Relaxed surfaces of Fe3Al2Si3 (P-1)

Miller indices refer to the conventional cell with roughly a = 4.6 Å, b = 6.3 Å, c = 7.4 Å, alpha = 101.4°, beta = 105.9°, gamma = 101.2°. A slab's termination, or an adsorbate's site, needn't be the most stable one. Unless it was free, the lattice is the bulk crystal's, which may come from another functional.

A (010) slab (8 Al, 12 Fe and 12 Si atoms), relaxed in r2SCAN:
32
Lattice="4.5609 0 0 2.1351 7.0774 0 0 0 24.962" pbc="T T F"
Si 2.374 3.735 7.22
Al 1.073 1.404 7.3
Al 5.534 6.401 7.485
Fe 3.355 1.675 7.635
Fe 4.628 4.089 7.904
Si 3.368 5.431 9.155
Si 4.525 2.454 9.442
Fe 2.316 3.304 9.452
Si 2.325 0.925 9.564
Fe 4.58 0.117 9.682
Si 5.651 5.093 9.811
Fe 4.525 6.375 11.263
Fe 3.538 1.822 11.398
Al 1.282 2.522 11.474
Al 3.313 4.25 11.584
Si 2.248 7.004 11.965
Si 5.552 5.148 12.997
Al 2.351 0.825 13.378
Al 4.382 2.553 13.488
Fe 2.126 3.253 13.564
Fe 3.274 5.777 13.699
Si 2.148 7.06 15.151
Fe 5.645 4.958 15.28
Si 3.34 4.15 15.398
Fe 3.348 1.771 15.51
Si 1.139 2.621 15.521
Si 4.432 6.721 15.807
Fe 1.036 0.986 17.058
Fe 2.309 3.4 17.327
Al 2.265 5.751 17.477
Si 3.29 1.34 17.742
Al 4.592 3.671 17.662

A (10-1) slab (12 Al, 18 Fe and 18 Si atoms), relaxed in r2SCAN:
48
Lattice="6.2702 0 0 -2.3554 7.1012 0 0 0 25.9563" pbc="T T F"
Al 0.13 6.309 7.117
Si 0.103 0.45 7.439
Fe 1.314 2.419 7.358
Si -0.527 3.595 7.474
Al 3.653 1.673 7.767
Si 2.363 4.396 7.821
Fe 4.477 5.318 8.149
Fe 2.137 6.605 8.307
Fe 1.817 0.5 9.06
Fe -0.494 1.82 9.268
Si 1.639 2.743 9.567
Al 0.361 5.435 9.62
Si 4.705 3.668 9.701
Si 3.821 6.691 9.939
Al 3.834 0.782 10.248
Fe 2.764 4.664 10.304
Al 1.637 0.452 11.428
Fe 0.349 3.746 11.389
Si 5.555 1.713 11.709
Si 4.644 4.713 11.855
Al 2.758 2.931 12.028
Si 1.469 5.661 12.153
Fe 3.566 6.56 12.42
Fe 3.642 0.775 12.654
Fe 0.952 1.785 13.302
Fe 4.942 3.101 13.537
Si 0.769 4 13.803
Al -0.52 6.73 13.928
Si 3.864 4.948 14.101
Si 5.309 0.847 14.248
Al 2.957 2.108 14.529
Fe 1.889 5.915 14.567
Al 0.76 1.778 15.708
Fe -0.526 4.997 15.652
Si 4.688 2.97 16.017
Al 1.877 4.226 16.336
Si 3.803 5.993 16.256
Si 0.599 6.918 16.39
Fe 5.088 0.74 16.688
Fe 2.777 2.06 16.896
Fe 0.101 3.056 17.649
Fe 4.032 4.343 17.807
Si -0.125 5.265 18.135
Al 0.941 0.887 18.19
Si 4.491 2.11 18.517
Si 2.765 6.066 18.482
Fe 3.28 0.141 18.599
Al 2.108 3.352 18.84

A (011) slab (12 Al, 18 Fe and 18 Si atoms), relaxed in r2SCAN:
48
Lattice="4.5609 0 0 0.9826 10.5841 0 0 0 25.3656" pbc="T T F"
Al 3.464 8.143 7.164
Si 2.41 4.045 7.324
Al 1.176 6.309 7.706
Si 1.117 9.708 7.65
Fe 4.708 3.765 7.837
Fe 3.376 10.413 8.037
Si 1.237 1.772 8.134
Fe 3.471 5.916 8.176
Si 3.518 1.871 8.82
Fe 2.094 8.243 9.182
Fe 2.453 3.757 9.618
Al 4.399 7.624 9.579
Fe 0.146 0.145 9.672
Si 4.659 4.658 9.836
Si 3.332 9.998 10.184
Al 2.309 6.185 10.357
Al 1.218 2.121 10.932
Si 1.148 8.907 11.205
Si 3.429 3.651 11.685
Fe 3.369 8.197 11.71
Al 3.682 0.752 11.755
Fe 1.164 4.632 11.895
Fe 1.382 0.029 12.178
Si 4.609 6.51 12.397
Si 2.329 6.507 12.969
Fe 4.573 2.404 13.188
Fe 1.213 8.385 13.471
Al 2.274 1.681 13.61
Fe 3.569 4.82 13.655
Si 3.509 9.366 13.68
Si 1.229 4.11 14.161
Al 0.176 0.312 14.434
Al 4.629 6.833 15.009
Si 3.606 3.019 15.182
Si 2.279 8.36 15.529
Fe 1.248 2.288 15.693
Fe 4.484 9.261 15.747
Al 2.539 5.393 15.786
Fe 4.844 4.774 16.184
Si 2.437 0.562 16.545
Si 0.157 0.662 17.231
Fe 3.467 7.102 17.19
Fe 3.561 2.604 17.329
Fe 2.229 9.252 17.529
Si 1.259 3.309 17.716
Al 1.201 6.709 17.66
Si 4.527 8.972 18.041
Al 3.473 4.875 18.202

A (10-2) slab (16 Al, 24 Fe and 24 Si atoms), relaxed in r2SCAN:
64
Lattice="6.2702 0 0 3.0765 9.4183 0 0 0 27.0562" pbc="T T F"
Al 3.827 1.226 7.269
Si 3.171 9.28 7.514
Al 5.577 7.892 7.685
Si 4.646 3.652 7.947
Si 1.745 2.926 8.227
Fe 2.844 4.873 8.22
Fe 5.865 1.927 8.472
Fe 1.89 0.656 8.627
Fe 7.554 8.798 8.585
Si 7.744 6.588 9.034
Fe 3.616 7.567 8.991
Si 4.777 5.665 9.193
Fe 6.72 4.549 9.42
Al 3.909 1.326 9.847
Si 6.232 0.154 9.999
Al 5.762 8.372 10.264
Al 2.874 4.202 10.406
Si 5.536 2.977 10.602
Al 1.61 1.785 10.778
Si 3.874 6.838 11.167
Fe 8.193 7.982 11.228
Si 7.084 5.92 11.36
Fe 4.977 5.001 11.611
Fe 3.649 2.49 11.879
Fe 7.251 3.708 11.982
Fe 5.94 1.213 12.201
Si 3.834 0.29 12.422
Fe 5.772 7.665 12.598
Si 3.813 8.741 12.593
Al 3.004 4.484 13
Si 5.34 3.272 13.232
Al 1.835 2.036 13.483
Al 8.19 7.262 13.573
Si 4.685 6.025 13.824
Al 7.022 4.813 14.056
Si 6.212 0.557 14.463
Fe 4.253 1.633 14.458
Si 6.191 9.007 14.634
Fe 4.086 8.085 14.855
Fe 2.774 5.59 15.074
Fe 6.377 6.807 15.177
Fe 5.048 4.296 15.445
Si 2.941 3.377 15.696
Fe 1.833 1.315 15.828
Si 6.151 2.46 15.889
Al 8.415 7.512 16.278
Si 4.49 6.32 16.454
Al 7.151 5.096 16.65
Al 4.264 0.926 16.792
Si 3.794 9.144 17.057
Al 6.116 7.971 17.209
Fe 3.305 4.749 17.637
Si 5.249 3.632 17.863
Si 2.281 2.709 18.022
Fe 6.409 1.73 18.065
Fe 8.135 8.642 18.429
Fe 2.472 0.499 18.472
Fe 4.16 7.371 18.585
Fe 7.181 4.425 18.836
Si 8.281 6.372 18.829
Si 5.379 5.646 19.109
Al 4.448 1.406 19.372
Si 0.584 0.017 19.542
Al 6.198 8.072 19.787
